Relaxed structures from a DFT study of interstitial H in amorphous In-Ga-Zn oxide (In:Ga:Zn = 1:1:2)

They can include metastable forms and reference structures, such as a clean host or a free molecule. Learned potentials proposed many of the starting structures, and made any amorphous part.

A periodic cell (Ga18HIn18O90Zn36, charge +1), relaxed in HSE06:
163
Lattice="12.7268 0 0 0 12.7268 0 0 0 12.7268" pbc="T T T"
In 4.483 2.447 0.424
O 4.464 0.32 0.537
Zn 10.71 9.859 0.508
Ga 10.572 2.392 0.755
Ga 2.126 4.968 0.837
O 11.183 0.431 0.921
Zn 7.804 0.955 0.872
In 5.652 5.803 0.925
O 3.525 6.194 0.876
O 7.842 5.01 1.04
O 12.205 8.617 1.032
Zn 0.511 0.291 1.089
Ga 9.639 5.531 1.12
Zn 8.1 10.841 1.231
O 1.198 11.284 1.205
O 10.891 4.163 1.359
O 0.623 2.126 1.582
Zn 2.608 7.831 1.643
O 6.4 1.984 1.736
In 5.283 9.611 2.081
O 5.812 7.644 2.335
O 10.773 10.707 2.323
O 8.639 12.441 2.254
Zn 7.133 3.681 2.429
O 6.144 11.41 2.415
O 3.844 2.421 2.533
O 1.554 4.631 2.52
In 5 0.527 2.604
O 9.38 6.612 2.559
Ga 10.493 12.594 2.557
O 10.436 1.973 2.714
O 3.329 9.732 2.685
Ga 2.188 11.188 2.693
In 12.416 3.732 2.781
O 5.628 4.908 2.838
O 8.164 9.424 2.764
Zn 7.735 7.526 2.883
Zn 12.647 8.726 2.914
Zn 2.004 1.926 3.024
O 2.874 0.041 3.279
O 1.604 7.697 3.297
Ga 9.822 9.742 3.555
O 12.023 5.482 3.929
Ga 10.563 6.606 3.928
O 0.949 10.408 3.941
O 8.186 3.733 4.03
O 11.022 8.388 3.95
Ga 9.395 2.418 4.12
In 4.381 3.65 4.112
Zn 1.614 5.844 4.059
In 7.435 11.763 4.11
O 11.566 12.643 4.093
In 5.118 6.675 4.199
O 0.698 2.651 4.409
O 5.647 0.424 4.604
O 8.339 0.914 4.644
O 3.534 5.471 4.596
In 2.538 9.105 4.713
O 7.115 6.901 4.788
O 9.204 10.755 4.988
Ga 12.504 11.361 4.995
O 4.47 8.445 5.105
Zn 3.708 0.152 5.209
Zn 12.108 1.504 5.195
Zn 6.785 1.871 5.449
Zn 7.92 5.114 5.385
O 9.803 5.875 5.399
O 6.561 10.322 5.366
O 3.335 2.108 5.519
O 5.812 3.503 5.624
Zn 7.366 8.631 5.608
O 3.447 11.003 5.622
O 10.418 2.432 5.703
Zn 11.909 5.326 5.925
O 1.177 5.235 5.973
Ga 4.911 10.026 6.08
O 11.739 10.079 6.071
Zn 9.322 0.827 6.29
In 1.782 3.294 6.315
O 1.595 8.307 6.344
O 0.216 12.654 6.286
In 9.848 10.249 6.944
H 11.369 12.352 6.872
O 11.649 7.252 7.019
O 8.681 8.527 7.004
Ga 12.687 8.773 6.957
Zn 4.708 2.779 7.057
Zn 2.088 6.557 7.079
Zn 9.581 6.695 7.102
O 7.968 1.837 7.198
O 10.435 12.313 7.214
Zn 9.602 3.476 7.431
O 8.3 4.981 7.397
O 0.441 2.309 7.599
O 11.36 4.64 7.652
O 3.911 6.565 7.685
O 5.218 9.643 7.835
Ga 0.786 0.553 7.9
O 3.192 3.635 7.925
O 5.313 1.137 7.992
Ga 7.096 1.049 8.596
Ga 11.79 6.287 8.644
Zn 4.958 7.89 8.608
O 0.188 9.552 8.595
Ga 3.978 5.105 8.726
O 2.265 0.066 8.904
Zn 10.555 0.436 8.93
Ga 7.292 5.301 8.93
O 0.972 6.582 8.864
O 7.488 12.012 8.947
O 10.256 2.37 9.01
O 5.683 4.38 8.955
O 6.796 7.082 8.954
O 9.949 6.959 9.132
In 8.408 8.383 9.133
O 9.805 10.04 9.147
Zn 6.015 10.785 9.082
In 12.092 3.328 9.224
O 12.444 12.67 9.335
In 4.129 0.567 9.53
In 1.579 8.479 9.688
Zn 11.54 9.654 10.032
O 3.625 8.328 10.112
O 7.243 1.96 10.169
O 11.744 5.224 10.194
O 7.155 9.609 10.289
O 1.028 3.37 10.416
O 8.271 4.703 10.434
O 3.215 5.367 10.411
Ga 1.26 12.142 10.353
Zn 5.819 3.208 10.47
O 4.796 11.613 10.546
O 9.711 0.153 10.622
Zn 1.044 5.436 10.598
Zn 9.113 2.128 10.682
Zn 2.902 3.453 10.723
Zn 9.904 5.718 10.72
O 1.895 10.519 10.794
In 8.482 11.229 10.783
O 4.237 2.092 10.862
O 12.683 8.296 11.035
Zn 3.672 9.84 11.427
In 11.51 0.159 11.616
Zn 3.734 6.921 11.609
Zn 6.413 8.684 11.735
O 11.766 10.802 11.688
O 0.925 0.499 11.792
O 11.471 2.312 11.811
O 5.685 7.044 12.037
Zn 0.725 2.549 12.216
Zn 7.692 3.969 12.155
Ga 5.49 11.9 12.285
O 5.702 3.96 12.359
O 10.236 6.494 12.436
O 7.278 12.198 12.371
O 0.895 5.795 12.494
Zn 12.114 7.011 12.49
In 0.787 9.744 12.51
O 8.965 10.001 12.458
O 8.85 2.372 12.681
O 2.625 3.388 12.725
O 2.589 8.653 12.668
O 5.266 10.055 12.712

A periodic cell (Ga18HIn18O90Zn36, charge -1), relaxed in r2SCAN:
163
Lattice="12.7268 0 0 0 12.7268 0 0 0 12.7268" pbc="T T T"
O 5.317 10.054 0.01
In 4.528 2.44 0.416
Zn 10.551 9.647 0.438
O 4.49 0.314 0.542
Ga 10.616 2.416 0.697
Ga 2.166 4.961 0.848
O 3.571 6.2 0.834
O 11.187 0.479 0.909
Zn 7.849 0.963 0.854
In 5.715 5.826 0.881
O 7.87 4.989 0.985
O 12.157 8.534 1.041
Zn 0.531 0.272 1.093
Ga 9.661 5.535 1.06
O 10.975 4.219 1.192
O 1.186 11.259 1.181
Zn 8.054 10.866 1.273
O 0.668 2.107 1.542
Zn 2.633 7.832 1.633
O 6.429 1.98 1.717
In 5.33 9.592 2.097
O 10.733 10.626 2.17
O 8.716 12.478 2.231
O 5.854 7.61 2.34
Zn 7.145 3.678 2.394
O 6.223 11.403 2.437
O 3.845 2.389 2.519
O 1.568 4.571 2.519
O 9.414 6.579 2.534
Ga 10.585 12.485 2.524
In 5.016 0.5 2.616
O 3.353 9.695 2.639
O 10.582 2.163 2.732
Ga 2.163 11.135 2.691
In 12.384 3.663 2.77
O 5.629 4.887 2.796
O 8.175 9.366 2.76
Zn 7.767 7.474 2.878
Zn 12.677 8.773 2.911
Zn 2.003 1.881 3.039
O 2.904 0 3.209
O 1.632 7.636 3.275
Ga 9.859 9.705 3.498
O 12.042 5.431 3.918
Ga 10.603 6.583 3.905
O 0.931 10.296 3.869
O 8.22 3.816 3.961
Zn 1.598 5.806 4.044
O 11.049 8.366 3.951
O 11.748 12.636 3.957
Ga 9.414 2.482 4.087
In 4.372 3.633 4.087
In 7.495 11.813 4.145
In 5.149 6.632 4.194
O 0.693 2.594 4.431
O 5.654 0.424 4.628
O 8.361 0.997 4.614
O 3.527 5.458 4.594
In 2.556 9.078 4.692
O 7.161 6.88 4.791
O 9.302 10.833 4.837
O 4.521 8.425 5.057
Zn 3.599 0.124 5.195
Zn 12.018 1.499 5.194
Ga 0.034 11.567 5.155
Zn 7.943 5.094 5.399
O 9.838 5.869 5.389
O 6.661 10.309 5.388
H 1.485 12.246 5.442
Zn 6.779 1.885 5.462
O 3.355 2.102 5.494
O 3.541 10.95 5.529
O 5.836 3.556 5.591
Zn 7.473 8.616 5.562
O 10.378 2.511 5.702
Zn 11.896 5.264 5.929
O 1.169 5.218 5.962
Ga 4.987 9.991 6.038
O 11.854 10.146 6.022
Zn 9.35 0.877 6.308
In 1.775 3.26 6.324
O 1.639 8.313 6.372
O 12.171 0.107 6.598
In 9.94 10.395 6.831
O 8.815 8.605 6.938
Ga 12.698 8.79 6.923
Zn 4.739 2.823 7.032
O 11.709 7.228 6.986
Zn 2.084 6.537 7.059
Zn 9.644 6.746 7.067
O 7.899 1.95 7.181
O 8.34 4.997 7.374
Zn 9.592 3.455 7.458
O 9.447 12.214 7.501
O 0.525 2.378 7.739
O 11.368 4.627 7.686
O 3.912 6.588 7.658
O 5.166 9.637 7.817
Ga 0.581 0.574 7.925
O 3.216 3.658 7.906
O 5.287 1.2 7.98
Ga 7.087 1.098 8.585
Ga 11.816 6.273 8.636
Zn 4.974 7.89 8.614
O 0.149 9.517 8.604
Ga 3.989 5.13 8.707
O 2.179 0.045 8.825
Zn 10.509 0.279 8.802
O 6.809 7.1 8.803
O 5.699 4.4 8.916
Ga 7.309 5.322 8.884
O 1.005 6.545 8.869
O 10.273 2.292 8.977
O 9.981 6.993 9.087
In 8.398 8.428 9.062
Zn 5.875 10.737 9.138
O 7.168 12.111 9.206
In 12.064 3.306 9.329
O 9.777 10.021 9.307
O 12.367 12.633 9.447
In 4.082 0.537 9.472
In 1.59 8.473 9.682
O 7.3 2.074 10.14
O 3.649 8.33 10.108
Zn 11.498 9.559 10.055
O 11.746 5.251 10.234
O 7.079 9.58 10.246
Ga 1.277 12.116 10.331
Zn 5.803 3.221 10.429
O 8.271 4.808 10.415
O 3.284 5.387 10.421
O 1.064 3.407 10.467
O 9.694 0.111 10.626
Zn 1.085 5.456 10.607
O 4.638 11.581 10.604
Zn 9.165 2.05 10.652
Zn 2.947 3.468 10.718
Zn 9.899 5.8 10.694
In 8.434 11.201 10.725
O 4.25 2.068 10.831
O 1.851 10.475 10.795
O 12.679 8.241 11.034
Zn 3.698 9.82 11.465
In 11.511 0.097 11.586
Zn 3.858 6.964 11.595
O 11.502 2.29 11.728
O 0.953 0.463 11.794
O 11.626 10.701 11.764
Zn 6.832 8.765 11.987
Zn 7.722 3.948 12.074
O 5.813 7.179 12.064
Zn 0.775 2.516 12.217
O 5.727 3.971 12.315
Ga 5.494 11.887 12.273
O 10.208 6.599 12.412
O 7.296 12.191 12.391
O 0.929 5.784 12.504
Zn 12.129 6.946 12.496
In 0.726 9.708 12.522
O 8.673 9.765 12.496
O 8.881 2.374 12.656
O 2.679 3.391 12.719
O 2.576 8.651 12.658

A periodic cell (Ga18HIn18O90Zn36, charge -1), relaxed in HSE06:
163
Lattice="12.7268 0 0 0 12.7268 0 0 0 12.7268" pbc="T T T"
O 2.674 3.388 0.002
O 5.319 10.06 0.012
In 4.523 2.448 0.422
Zn 10.568 9.684 0.425
O 4.511 0.332 0.536
Ga 10.604 2.406 0.719
Ga 2.16 4.962 0.842
O 3.568 6.194 0.826
O 11.185 0.471 0.919
Zn 7.835 0.964 0.855
In 5.705 5.822 0.885
O 7.872 4.992 0.987
O 12.168 8.558 1.035
Zn 0.52 0.271 1.093
Ga 9.662 5.526 1.071
O 10.96 4.201 1.23
O 1.199 11.264 1.186
Zn 8.06 10.871 1.262
O 0.662 2.106 1.56
Zn 2.646 7.831 1.629
O 6.424 1.985 1.727
In 5.329 9.602 2.091
O 10.713 10.642 2.163
O 8.704 12.478 2.234
O 5.835 7.624 2.342
Zn 7.15 3.689 2.399
O 6.213 11.404 2.429
O 3.85 2.401 2.523
O 1.55 4.585 2.507
O 9.402 6.564 2.542
Ga 10.567 12.496 2.532
In 5.019 0.51 2.607
O 3.367 9.699 2.646
O 10.559 2.138 2.741
O 8.172 9.356 2.725
Ga 2.175 11.132 2.69
In 12.386 3.665 2.777
O 5.636 4.902 2.793
Zn 7.756 7.473 2.873
Zn 12.682 8.77 2.91
Zn 2.006 1.889 3.045
O 2.919 -0.001 3.185
O 1.641 7.642 3.273
Ga 9.845 9.7 3.468
O 12.027 5.428 3.918
Ga 10.6 6.586 3.899
O 11.037 8.368 3.922
O 0.94 10.292 3.859
O 8.21 3.787 3.984
Zn 1.617 5.808 4.035
O 11.711 12.621 3.979
Ga 9.401 2.453 4.1
In 4.382 3.639 4.081
In 7.474 11.8 4.132
In 5.147 6.648 4.187
O 0.677 2.606 4.432
O 5.641 0.408 4.611
O 8.348 0.965 4.619
O 3.548 5.457 4.568
In 2.551 9.078 4.689
O 7.149 6.89 4.788
O 9.265 10.792 4.823
O 4.498 8.41 5.072
Ga 0.042 11.566 5.142
Zn 3.585 0.109 5.169
Zn 12.015 1.491 5.197
Zn 7.967 5.112 5.388
O 9.836 5.899 5.39
O 6.631 10.294 5.353
H 1.498 12.26 5.362
Zn 6.771 1.861 5.46
O 3.324 2.101 5.481
O 3.526 10.935 5.537
O 5.806 3.511 5.586
Zn 7.475 8.622 5.578
O 10.362 2.481 5.71
Zn 11.917 5.298 5.925
O 1.189 5.221 5.955
Ga 4.972 9.98 6.036
O 11.867 10.146 6.025
Zn 9.32 0.856 6.316
In 1.77 3.268 6.316
O 1.635 8.313 6.359
O 12.241 0.105 6.592
In 9.948 10.383 6.786
O 8.821 8.619 6.949
Ga 12.712 8.798 6.933
Zn 4.698 2.777 7.013
O 11.717 7.24 6.992
Zn 2.089 6.55 7.067
Zn 9.651 6.749 7.078
O 7.884 1.919 7.186
O 8.342 4.989 7.376
Zn 9.598 3.45 7.453
O 9.517 12.188 7.488
O 0.542 2.386 7.74
O 11.378 4.638 7.671
O 3.914 6.583 7.674
O 5.186 9.641 7.81
Ga 0.6 0.586 7.941
O 3.214 3.665 7.888
O 5.271 1.185 8.008
Ga 7.073 1.093 8.598
Ga 11.821 6.279 8.633
Zn 4.981 7.894 8.602
O 0.17 9.515 8.611
Ga 3.997 5.118 8.703
Zn 10.516 0.277 8.817
O 6.834 7.106 8.805
O 2.182 0.059 8.857
O 5.706 4.42 8.94
Ga 7.318 5.327 8.887
O 1.002 6.563 8.876
O 10.289 2.298 8.982
O 9.987 6.995 9.088
In 8.412 8.434 9.066
Zn 5.888 10.74 9.142
O 7.196 12.104 9.192
In 12.073 3.319 9.295
O 9.774 10.01 9.344
In 4.072 0.544 9.5
O 12.376 12.645 9.451
In 1.589 8.476 9.703
O 7.299 2.074 10.141
O 3.64 8.328 10.112
Zn 11.513 9.58 10.057
O 11.747 5.242 10.211
O 7.088 9.576 10.242
Ga 1.264 12.117 10.344
Zn 5.801 3.22 10.433
O 8.274 4.81 10.419
O 3.28 5.375 10.411
O 1.045 3.399 10.467
O 9.7 0.104 10.633
Zn 1.073 5.447 10.605
O 4.653 11.595 10.603
Zn 9.166 2.042 10.658
Zn 2.927 3.468 10.732
Zn 9.908 5.797 10.693
In 8.441 11.196 10.722
O 4.242 2.079 10.832
O 1.853 10.486 10.799
O 12.69 8.258 11.043
Zn 3.694 9.819 11.469
In 11.505 0.111 11.597
Zn 3.875 6.944 11.578
O 0.937 0.464 11.801
O 11.489 2.284 11.761
O 11.657 10.726 11.761
Zn 6.822 8.77 11.977
Zn 7.721 3.953 12.081
O 5.816 7.172 12.082
Zn 0.753 2.515 12.223
O 5.724 3.966 12.329
Ga 5.5 11.89 12.274
O 10.226 6.566 12.421
O 7.296 12.191 12.381
O 0.926 5.783 12.5
Zn 12.139 6.967 12.505
In 0.737 9.724 12.528
O 8.687 9.783 12.481
O 8.878 2.374 12.663
O 2.57 8.671 12.669

A periodic cell (Ga18HIn18O90Zn36, charge -1), relaxed in r2SCAN:
163
Lattice="12.7268 0 0 0 12.7268 0 0 0 12.7268" pbc="T T T"
O 2.636 3.339 0.024
In 4.543 2.428 0.396
O 4.515 0.307 0.532
Zn 10.693 9.851 0.539
Ga 10.751 2.506 0.648
O 11.192 0.433 0.89
Zn 7.937 0.978 0.859
Ga 2.079 4.888 0.894
In 5.619 5.8 0.939
O 3.476 6.137 0.933
O 7.756 5.077 1.046
O 12.177 8.578 1.049
O 12.662 2.562 1.059
Ga 9.538 5.652 1.095
O 1.187 11.292 1.116
Zn 0.509 0.484 1.196
Zn 8.081 10.856 1.257
O 10.728 4.301 1.351
O 6.496 1.993 1.707
Zn 2.593 7.798 1.67
In 5.272 9.597 2.082
O 10.838 10.731 2.342
O 8.695 12.466 2.259
O 5.811 7.62 2.353
O 6.26 11.354 2.39
Zn 2.253 1.391 2.506
O 3.921 2.331 2.499
Zn 7.109 3.703 2.464
In 5.187 0.492 2.594
O 1.552 4.514 2.599
O 9.352 6.664 2.594
O 3.291 9.617 2.618
Ga 2.184 11.143 2.593
Ga 10.55 12.647 2.575
In 12.304 3.762 2.747
O 10.514 2.045 2.75
O 8.213 9.419 2.756
O 5.559 4.87 2.865
Zn 7.71 7.559 2.92
Zn 12.655 8.778 2.918
O 1.556 7.663 3.317
O 3.227 12.488 3.252
Ga 9.865 9.752 3.553
Ga 10.579 6.626 3.928
O 0.95 10.423 3.9
O 12.041 5.497 3.951
O 11.055 8.397 3.978
H 0.987 2.087 4.145
Ga 9.413 2.441 4.127
In 4.201 3.627 4.103
O 8.158 3.745 4.062
Zn 1.551 5.816 4.084
In 7.491 11.774 4.149
In 5.116 6.631 4.236
O 11.502 12.665 4.197
O 5.682 0.415 4.65
O 8.341 0.955 4.644
O 0.392 2.711 4.605
O 3.465 5.494 4.633
In 2.515 9.108 4.71
O 7.126 6.925 4.828
O 9.18 10.701 4.985
Ga 12.552 11.415 5.033
O 4.446 8.417 5.104
Zn 3.697 0.106 5.211
O 6.538 10.302 5.326
Zn 6.761 1.936 5.41
Zn 7.938 5.147 5.39
O 9.82 5.881 5.404
Zn 11.929 1.4 5.536
O 3.222 2.083 5.522
O 5.701 3.521 5.589
Zn 7.471 8.688 5.59
O 3.435 10.959 5.687
O 10.335 2.519 5.763
O 1.148 5.166 6.03
Zn 11.875 5.274 5.952
Ga 4.914 9.979 6.08
O 11.79 10.091 6.059
O 0.627 12.693 6.118
Zn 9.226 0.836 6.362
O 1.603 8.275 6.363
In 1.713 3.228 6.505
Ga 12.676 8.752 6.941
Zn 4.685 2.753 7.037
O 11.665 7.213 7.015
O 8.76 8.598 7.003
In 9.909 10.399 6.974
Zn 2.088 6.516 7.064
Zn 9.608 6.751 7.091
O 10.406 12.383 7.14
O 7.844 1.916 7.165
Zn 9.549 3.489 7.413
O 8.294 5.029 7.394
O 0.276 2.185 7.637
O 11.357 4.617 7.702
O 3.908 6.54 7.689
O 5.259 9.605 7.833
Ga 0.704 0.401 7.874
O 5.289 1.144 7.995
O 3.198 3.582 8.011
Ga 7.084 1.074 8.599
Zn 4.956 7.871 8.623
O 0.16 9.517 8.597
Ga 11.792 6.247 8.661
Ga 3.975 5.098 8.762
O 2.231 0.075 8.922
Zn 10.501 0.353 8.855
O 10.135 2.314 8.899
Ga 7.294 5.322 8.938
O 0.977 6.54 8.874
O 7.459 12.026 8.939
O 5.69 4.388 8.96
O 6.792 7.103 8.958
O 9.957 6.97 9.125
In 8.412 8.412 9.117
Zn 6.003 10.796 9.062
O 9.802 10.055 9.215
In 11.951 3.245 9.342
O 12.417 12.525 9.338
In 4.101 0.568 9.527
In 1.583 8.461 9.67
O 3.635 8.338 10.091
Zn 11.532 9.617 10.05
O 7.281 1.963 10.19
O 1.063 3.41 10.319
O 11.712 5.222 10.253
O 7.125 9.617 10.292
O 3.215 5.383 10.448
Ga 1.26 12.144 10.384
Zn 5.862 3.211 10.467
O 8.25 4.747 10.46
O 4.788 11.599 10.534
O 9.702 0.116 10.59
Zn 1.031 5.443 10.614
Zn 9.191 2.105 10.689
Zn 9.874 5.762 10.733
Zn 2.928 3.465 10.755
O 1.897 10.506 10.803
In 8.488 11.207 10.792
O 4.263 2.1 10.864
O 12.691 8.247 11.041
O 11.307 2.291 11.434
Zn 3.672 9.838 11.425
In 11.498 0.101 11.592
Zn 3.647 6.947 11.663
Zn 6.378 8.663 11.705
O 11.738 10.741 11.703
O 0.892 0.544 11.793
Zn 0.678 2.593 12.026
O 5.605 7.059 12.047
Zn 7.728 3.942 12.186
O 5.727 3.967 12.338
Ga 5.522 11.897 12.257
O 10.162 6.629 12.416
O 7.306 12.224 12.369
O 0.865 5.746 12.53
Zn 12.087 6.976 12.507
In 0.778 9.704 12.518
O 8.944 9.989 12.498
O 2.596 8.561 12.634
O 8.93 2.414 12.698
O 5.252 10.057 12.704

A periodic cell (Ga18HIn18O90Zn36, charge -1), relaxed in HSE06:
163
Lattice="12.7268 0 0 0 12.7268 0 0 0 12.7268" pbc="T T T"
O 2.646 3.34 0.04
In 4.543 2.431 0.408
O 4.541 0.323 0.532
Zn 10.708 9.873 0.526
Ga 10.73 2.498 0.691
O 11.211 0.421 0.902
Zn 7.93 0.973 0.866
Ga 2.092 4.899 0.879
In 5.617 5.797 0.934
O 3.485 6.146 0.922
O 7.752 5.089 1.043
O 12.191 8.592 1.04
O 12.621 2.605 1.065
Ga 9.531 5.655 1.111
O 1.199 11.264 1.114
Zn 0.512 0.473 1.22
Zn 8.092 10.85 1.246
O 10.677 4.286 1.425
O 6.501 1.991 1.723
Zn 2.605 7.81 1.661
In 5.265 9.611 2.086
O 10.819 10.734 2.334
O 8.68 12.445 2.261
O 5.794 7.64 2.352
O 6.249 11.354 2.392
Zn 2.271 1.383 2.512
O 3.941 2.337 2.511
Zn 7.113 3.714 2.465
In 5.199 0.498 2.594
O 1.554 4.56 2.581
O 9.343 6.674 2.599
O 3.296 9.623 2.619
Ga 2.19 11.15 2.59
Ga 10.531 12.649 2.575
O 10.444 1.985 2.732
In 12.326 3.824 2.723
O 8.209 9.417 2.737
O 5.565 4.888 2.857
Zn 7.696 7.565 2.915
Zn 12.657 8.785 2.913
O 3.263 12.468 3.243
O 1.567 7.682 3.311
Ga 9.854 9.752 3.537
O 12.039 5.523 3.947
Ga 10.573 6.638 3.925
O 0.959 10.438 3.906
O 11.05 8.406 3.958
H 0.954 2.122 4.101
Ga 9.386 2.412 4.123
In 4.225 3.629 4.102
O 8.153 3.73 4.072
Zn 1.58 5.837 4.08
In 7.481 11.754 4.141
In 5.116 6.648 4.223
O 11.482 12.639 4.2
O 5.68 0.4 4.644
O 8.328 0.921 4.649
O 0.365 2.737 4.57
O 3.493 5.488 4.615
In 2.511 9.118 4.706
O 7.114 6.933 4.821
O 9.149 10.653 4.987
Ga 12.552 11.414 5.04
O 4.424 8.407 5.108
Zn 3.706 0.091 5.192
O 6.514 10.287 5.297
Zn 6.757 1.903 5.43
Zn 7.954 5.158 5.381
O 9.822 5.9 5.401
Zn 11.928 1.4 5.482
O 3.202 2.09 5.514
O 5.688 3.48 5.587
Zn 7.484 8.7 5.591
O 3.428 10.946 5.696
O 10.321 2.489 5.75
Zn 11.896 5.306 5.947
O 1.168 5.171 6.019
Ga 4.905 9.965 6.077
O 11.795 10.089 6.067
O 0.6 12.705 6.123
O 1.594 8.272 6.34
Zn 9.219 0.823 6.363
In 1.72 3.242 6.49
Ga 12.685 8.752 6.945
Zn 4.66 2.727 7.033
O 11.672 7.217 7.02
O 8.761 8.594 7.012
In 9.913 10.376 6.966
Zn 2.09 6.529 7.073
Zn 9.611 6.742 7.101
O 7.838 1.889 7.177
O 10.354 12.347 7.162
Zn 9.563 3.48 7.409
O 8.3 5.019 7.397
O 0.317 2.208 7.643
O 11.368 4.62 7.688
O 3.906 6.537 7.706
O 5.269 9.607 7.826
Ga 0.724 0.425 7.871
O 5.281 1.143 8.03
O 3.196 3.597 7.993
Ga 7.081 1.073 8.619
Zn 4.963 7.872 8.614
O 0.178 9.507 8.597
Ga 11.796 6.245 8.657
Ga 3.979 5.091 8.765
O 2.235 0.084 8.934
Zn 10.523 0.344 8.858
O 10.167 2.308 8.894
Ga 7.301 5.321 8.942
O 0.973 6.554 8.878
O 5.693 4.402 8.98
O 6.81 7.102 8.952
O 7.439 12.03 8.974
O 9.963 6.973 9.128
In 8.42 8.409 9.117
Zn 5.998 10.785 9.08
O 9.801 10.039 9.209
In 11.964 3.249 9.325
O 12.43 12.537 9.317
In 4.094 0.568 9.551
In 1.582 8.462 9.684
Zn 11.54 9.63 10.042
O 3.626 8.343 10.086
O 7.301 1.982 10.19
O 11.714 5.209 10.233
O 1.05 3.401 10.334
O 7.138 9.604 10.293
O 3.213 5.375 10.446
Ga 1.243 12.147 10.38
Zn 5.86 3.205 10.471
O 8.25 4.761 10.467
O 4.783 11.606 10.547
O 9.716 0.095 10.592
Zn 1.026 5.434 10.609
Zn 9.216 2.088 10.697
Zn 9.883 5.762 10.731
Zn 2.914 3.464 10.781
O 1.891 10.516 10.797
In 8.488 11.204 10.786
O 4.259 2.103 10.866
O 12.699 8.257 11.041
O 11.287 2.28 11.447
Zn 3.663 9.843 11.424
In 11.492 0.108 11.614
Zn 3.665 6.949 11.652
Zn 6.392 8.672 11.726
O 11.755 10.754 11.691
O 0.874 0.539 11.79
Zn 0.635 2.583 12.035
O 5.618 7.062 12.059
Zn 7.732 3.942 12.19
Ga 5.528 11.895 12.264
O 5.728 3.955 12.354
O 10.183 6.595 12.428
O 7.308 12.215 12.365
O 0.869 5.746 12.523
Zn 12.099 6.991 12.511
In 0.784 9.71 12.509
O 8.955 9.993 12.48
O 2.592 8.568 12.624
O 8.926 2.41 12.709
O 5.255 10.059 12.711
